Relaxed point defects in ScZr3O (Pm-3m)

Each is one defect in a periodic cell, named by the atoms that it adds and removes. Nearby atoms may have rearranged, and its site needn't be the most stable one. Unless it was free, the lattice is the bulk crystal's, which may come from another functional.

One interstitial H atom (HO16Sc16Zr48), relaxed in r2SCAN with the lattice free:
81
Lattice="-9.0941 -9.0941 0 0 -9.0941 -9.0977 18.1882 -18.1882 -18.1954" pbc="T T T"
Zr 9.095 -34.09 -25.016
Zr 11.371 -31.819 -25.016
Zr 13.639 -29.551 -25.016
Zr 15.91 -27.276 -25.016
Sc 9.095 -31.82 -22.743
Zr 6.823 -29.549 -22.738
Sc 9.095 -27.276 -22.736
Sc 13.64 -27.276 -22.743
Zr 11.368 -25.004 -22.738
Zr 15.907 -24.993 -22.736
Zr 4.548 -29.551 -20.467
O 6.823 -29.548 -20.465
Zr 9.095 -29.546 -20.465
Zr 6.825 -27.276 -20.465
Zr 11.365 -27.276 -20.465
O 6.823 -25.004 -20.465
Zr 9.095 -25.006 -20.465
O 11.368 -25.004 -20.465
Zr 13.642 -25.001 -20.467
Zr 11.371 -22.729 -20.467
Zr 15.914 -22.729 -20.467
Sc 4.546 -27.276 -18.191
Zr 6.813 -24.993 -18.198
Zr 11.378 -24.993 -18.198
Sc 4.548 -22.729 -18.192
Sc 9.095 -22.726 -18.191
Zr 11.368 -20.455 -18.196
Zr 15.907 -20.465 -18.198
O -2.27 -25.005 -15.918
Zr 0.001 -25.005 -15.918
O 2.273 -25.005 -15.918
Zr 4.545 -25.001 -15.918
O 6.818 -24.999 -15.918
Zr 2.277 -22.733 -15.918
Zr 6.82 -22.725 -15.918
O 2.279 -20.459 -15.918
Zr 4.552 -20.457 -15.918
O 6.824 -20.453 -15.918
Zr 9.095 -20.453 -15.918
O 11.367 -20.453 -15.918
Zr 6.824 -18.182 -15.918
Zr 11.367 -18.182 -15.918
Sc 0.001 -22.732 -13.645
Sc 4.548 -22.729 -13.644
Zr -2.281 -20.465 -13.639
Zr 2.284 -20.465 -13.639
Sc 4.551 -18.182 -13.645
Zr 2.284 -15.899 -13.639
Zr 6.823 -15.909 -13.641
O -6.821 -20.454 -11.367
Zr -4.546 -20.457 -11.369
O -2.271 -20.454 -11.371
Zr 0.001 -20.452 -11.372
O 2.274 -20.454 -11.371
Zr -2.269 -18.182 -11.372
Zr 2.271 -18.182 -11.372
Zr 0.001 -15.912 -11.372
O 2.274 -15.91 -11.371
Zr 4.548 -15.907 -11.369
Zr 2.277 -13.635 -11.369
Zr 6.82 -13.635 -11.369
Sc -4.543 -18.182 -9.093
Sc 0.001 -18.182 -9.101
Zr -2.271 -15.909 -9.098
Zr 2.274 -15.909 -9.098
Sc -4.546 -13.635 -9.094
Sc 0.001 -13.638 -9.093
Zr 2.284 -11.371 -9.1
Zr 6.823 -11.361 -9.098
Sc 0.001 -9.088 -9.087
O -6.815 -15.905 -6.821
Zr -4.542 -15.907 -6.821
Zr -2.274 -13.639 -6.821
O -2.276 -11.365 -6.821
Zr 0.001 -11.368 -6.821
H 0.001 -9.088 -6.821
Zr 2.281 -9.088 -6.821
Sc 0.001 -9.088 -4.554
Sc -4.546 -13.635 -4.547
Zr -6.82 -11.361 -4.543
O -2.271 -6.816 -2.274
